Relaxed structures: P63/mmc Pr(0001) on Fm-3m TaN(100)

5 cells of Pr(0001) on 6 of TaN(100), with [1-100] along [011]; the film is strained by −0.1% and −3.9% in the plane and +2.5% along its normal. The learned potential PET-MAD placed the film on the substrate, for up to three pairs of terminations. DFT then relaxed up to 6 Å on each side of the interface, with the rest of the substrate held and the rest of the film rigid, and the same atoms of each slab alone.

The interface (N36Pr20Ta36), relaxed in r2SCAN+rVV10:
92
Lattice="-6.2063 0 0 -3.1032 -9.3095 0 0 0 36" pbc="T T F"
N -6.484 -6.307 6.529
N -3.381 -6.307 6.529
N -6.484 -3.204 6.529
N -3.381 -3.204 6.529
N -3.381 -0.101 6.529
N -0.277 -0.101 6.529
Ta -8.037 -7.862 6.891
Ta -4.934 -7.862 6.891
Ta -4.934 -4.759 6.891
Ta -1.831 -4.759 6.891
Ta -4.934 -1.655 6.891
Ta -1.831 -1.655 6.891
Ta -6.444 -6.285 8.816
Ta -3.341 -6.285 8.816
Ta -6.444 -3.182 8.816
Ta -3.341 -3.182 8.816
Ta -3.341 -0.079 8.816
Ta -0.238 -0.079 8.816
N -7.995 -7.833 9.067
N -4.892 -7.833 9.067
N -4.892 -4.73 9.067
N -1.789 -4.73 9.067
N -4.892 -1.627 9.067
N -1.789 -1.627 9.067
N -6.507 -6.299 11.071
N -3.404 -6.299 11.071
N -6.507 -3.196 11.071
N -3.404 -3.196 11.071
N -3.404 -0.093 11.071
N -0.301 -0.093 11.071
Ta -8.05 -7.848 11.282
Ta -4.947 -7.848 11.282
Ta -4.947 -4.745 11.282
Ta -1.844 -4.745 11.282
Ta -4.947 -1.641 11.282
Ta -1.844 -1.641 11.282
Ta -6.268 -6.298 13.278
Ta -3.472 -6.248 13.295
Ta -3.17 -3.188 13.284
Ta -6.587 -3.139 13.271
Ta -3.47 -0.057 13.305
Ta -0.06 -0.101 13.267
N -4.843 -7.987 13.468
N -7.994 -7.678 13.473
N -1.741 -4.869 13.48
N -4.894 -4.556 13.46
N -4.846 -1.77 13.49
N -1.791 -1.48 13.541
N -6.474 -9.292 15.527
N -6.393 -6.403 15.509
N -3.365 -6.111 15.514
N -3.326 -3.228 15.52
N -6.455 -3.117 15.501
N -0.185 -0.101 15.503
Ta -5.006 -4.724 15.649
Ta -8.106 -7.756 15.679
Ta -4.761 -7.809 15.666
Ta -1.667 -4.769 15.681
Ta -4.888 -1.644 15.7
Ta -1.801 -1.565 15.745
Ta -6.562 -6.259 17.723
Ta -3.261 -6.33 17.713
Ta -6.567 -3.099 17.724
Ta -3.243 -3.045 17.709
Ta -3.252 -0.161 17.726
Ta -0.289 -0.124 17.742
N -4.912 -7.785 17.849
N -4.885 -4.645 17.756
N -7.965 -7.963 17.86
N -1.847 -4.675 17.901
N -4.894 -1.642 17.991
N -1.766 -1.596 18.175
Pr -4.861 -3.912 20.264
Pr -7.943 -8.62 20.361
Pr -4.888 -7.471 20.406
Pr -1.782 -4.986 20.476
Pr -1.75 -1.579 20.685
Pr -5.869 -1.558 23.535
Pr -2.884 -7.048 23.568
Pr -5.987 -5.336 23.595
Pr -5.929 -9.017 23.717
Pr -2.864 -3.371 23.706
Pr -3.877 -9.027 26.693
Pr -6.98 -7.165 26.693
Pr -3.877 -5.303 26.693
Pr -6.98 -3.441 26.693
Pr -3.877 -1.579 26.693
Pr -5.904 -9.021 29.525
Pr -2.8 -7.159 29.525
Pr -5.904 -5.297 29.525
Pr -2.8 -3.435 29.525
Pr -5.904 -1.573 29.525

The strained slab of P63/mmc Pr(0001) alone (Pr20), relaxed in r2SCAN+rVV10:
20
Lattice="-6.2063 0 0 -3.1032 -9.3095 0 0 0 22.4" pbc="T T F"
Pr -2.677 -5.354 6.796
Pr -2.659 -1.645 6.834
Pr -8.868 -9.082 6.888
Pr -5.769 -7.219 6.852
Pr -5.771 -3.497 6.872
Pr -4.801 -9.093 9.714
Pr -7.88 -7.191 9.711
Pr -4.743 -5.375 9.713
Pr -1.677 -3.496 9.727
Pr -4.768 -1.638 9.721
Pr -8.955 -8.967 12.931
Pr -5.851 -7.105 12.931
Pr -2.748 -5.243 12.931
Pr -5.851 -3.381 12.931
Pr -2.748 -1.519 12.931
Pr -4.775 -8.961 15.763
Pr -7.878 -7.099 15.763
Pr -4.775 -5.237 15.763
Pr -1.671 -3.375 15.763
Pr -4.775 -1.513 15.763
